Relaxed point defects in Be2TePo (P-4m2)

Each is one defect in a periodic cell, named by the atoms that it adds and removes. Nearby atoms may have rearranged, and its site needn't be the most stable one. Unless it was free, the lattice is the bulk crystal's, which may come from another functional.

One interstitial H atom (Be24HPo12Te12, charge +1), loosely relaxed in r2SCAN:
49
Lattice="-4.0728 -8.1457 -5.7653 4.0728 -8.1457 5.7653 -8.1457 4.0728 5.7653" pbc="T T T"
Po -6.115 -6.108 -2.906
H -2.034 -7.651 -2.611
Be -2.064 -12.277 -1.391
Be -6.114 -8.145 -1.426
Be -6.096 -4.066 -1.431
Be -2.033 -3.999 -1.279
Be -2.036 -8.353 -1.24
Te -4.084 -8.134 -0.006
Te -8.132 -4.077 -0.039
Te -4.081 -4.068 0.003
Be -0.109 -14.238 1.269
Be -8.12 -6.108 1.348
Be -8.036 -2.019 1.269
Be -4.073 -10.187 1.371
Be -0.01 -10.195 1.375
Be -4.061 -6.099 1.385
Be -0.003 -6.102 1.387
Be -4.069 -2.021 1.377
Be -0.026 -2.018 1.37
Po -10.178 -1.796 2.639
Po -10.179 -6.18 2.842
Po -6.102 -10.177 2.861
Po -2.035 -10.179 2.86
Po -6.104 -6.108 2.858
Po -2.027 -6.098 2.871
Po -6.103 -2.029 2.871
Po -2.038 -2.035 2.873
Be -6.105 -12.211 4.337
Be -6.105 -8.142 4.333
Be -2.011 -8.139 4.331
Be -6.099 -4.075 4.339
Be -6.105 0.016 4.348
Be 2.027 -8.163 4.359
Be -2.042 -4.069 4.36
Te 0.005 -8.152 5.744
Te -8.157 -8.123 5.712
Te -4.05 -8.121 5.711
Te -4.08 -4.068 5.749
Te -4.069 0 5.744
Te -8.124 -4.071 5.763
Te -0.007 -4.074 5.755
Te -8.128 0.006 5.773
Be -4.051 -6.105 7.121
Be -0.007 -6.113 7.123
Be -4.067 -2.033 7.13
Po -6.097 -6.147 8.618
Po -2.032 -6.106 8.63
Po -6.104 -2.065 8.628
Te -4.071 -4.078 11.496

One interstitial H atom (Be24HPo12Te12, charge -1), loosely relaxed in r2SCAN:
49
Lattice="-4.0728 -8.1457 -5.7653 4.0728 -8.1457 5.7653 -8.1457 4.0728 5.7653" pbc="T T T"
Po -2.018 -10.175 -2.85
Po -6.027 -6.115 -2.912
Po -2.018 -6.105 -2.655
Be -2.033 -12.217 -1.364
Be -6.123 -8.088 -1.395
Be -6.126 -4.135 -1.401
Be -2.022 -8.189 -1.303
Be -2.028 -4.019 -1.299
Te -8.195 -4.128 -0.059
Te -4.061 -12.232 0.032
Te -8.146 -8.147 0.02
Te -4.08 -8.148 0.037
Te -4.081 -4.052 0.037
Te 0.031 -4.06 0.052
Be -8.988 -2.042 0.921
Be -4.082 -10.187 1.403
Be 0.008 -10.171 1.429
Be -8.161 -6.104 1.37
Be -4.059 -6.092 1.39
Be 0.004 -6.103 1.419
Be 0.01 -2.038 1.438
Be -4.102 -2.037 1.477
Po -6.115 -6.041 2.833
Po -6.117 -10.189 2.884
Po -2.044 -10.202 2.91
Po 2.051 -10.188 2.91
Po -2.03 -6.106 2.913
Po 2.048 -6.11 2.911
Po -6.172 -2.032 2.856
Po -2.026 -2.024 2.921
Be -6.13 -12.319 4.292
Be -6.126 -8.049 4.282
Be -2.025 -8.161 4.392
Be 2.022 -8.149 4.4
Be -2.023 -4.06 4.4
Be -6.078 -4.003 4.354
Be -6.086 -0.059 4.36
Te -8.117 -8.072 5.741
Te -4.116 -8.097 5.698
Te -8.127 3.999 5.734
Te 0.006 -8.16 5.801
Te -8.108 -4.073 5.812
Te -4.066 -4.07 5.783
H -6.135 -10.177 5.946
Be -7.362 -10.187 6.724
Be -4.082 -6.118 7.14
Be 0.049 -6.128 7.214
Be -4.066 -2.032 7.154
Po -2.046 -6.178 8.604

One interstitial H atom (Be24HPo12Te12, atomic moments summing to 0.6 μB), loosely relaxed in r2SCAN:
49
Lattice="-4.0728 -8.1457 -5.7653 4.0728 -8.1457 5.7653 -8.1457 4.0728 5.7653" pbc="T T T"
Po -6.086 -6.118 -2.907
H -2.054 -7.388 -2.052
Be -2.07 -12.241 -1.467
Be -6.096 -8.165 -1.423
Be -6.107 -4.084 -1.416
Be -2.024 -3.989 -1.402
Be -2.044 -8.462 -1.207
Te -4.104 -8.208 0.034
Te -8.149 -4.075 -0.024
Te -4.062 -4.092 -0.032
Be -0.051 -14.208 1.276
Be 0.003 -6.123 1.343
Be -8.087 -1.987 1.272
Be -4.098 -10.224 1.397
Be 0.025 -10.202 1.382
Be -8.145 -6.117 1.358
Be -4.061 -6.133 1.355
Be -4.077 -2.052 1.357
Be -0.013 -2.046 1.359
Po -10.178 -1.646 2.575
Po -10.192 -6.175 2.832
Po -6.104 -6.113 2.841
Po -2.017 -6.106 2.834
Po -6.127 -10.202 2.877
Po -2.024 -10.204 2.858
Po -6.118 -2.044 2.854
Po -2.04 -2.05 2.856
Be -6.111 -8.142 4.328
Be -1.997 -8.136 4.301
Be -6.119 -4.09 4.34
Be -2.028 -4.083 4.343
Be -6.106 -0.002 4.335
Be -6.118 -12.231 4.352
Be 2.046 -8.116 4.355
Te 0.009 -8.158 5.737
Te -8.186 -8.112 5.677
Te -4.025 -8.106 5.67
Te -4.068 -4.069 5.722
Te 0.002 -4.096 5.744
Te -8.138 -0.01 5.729
Te -4.065 -0.006 5.728
Te -8.118 -4.118 5.779
Be -4.062 -6.098 7.109
Be 0.01 -6.128 7.128
Be -4.074 -2.04 7.118
Po -6.086 -6.055 8.637
Po -2.03 -6.115 8.617
Po -6.11 -2.054 8.61
Te -4.067 -4.076 11.516
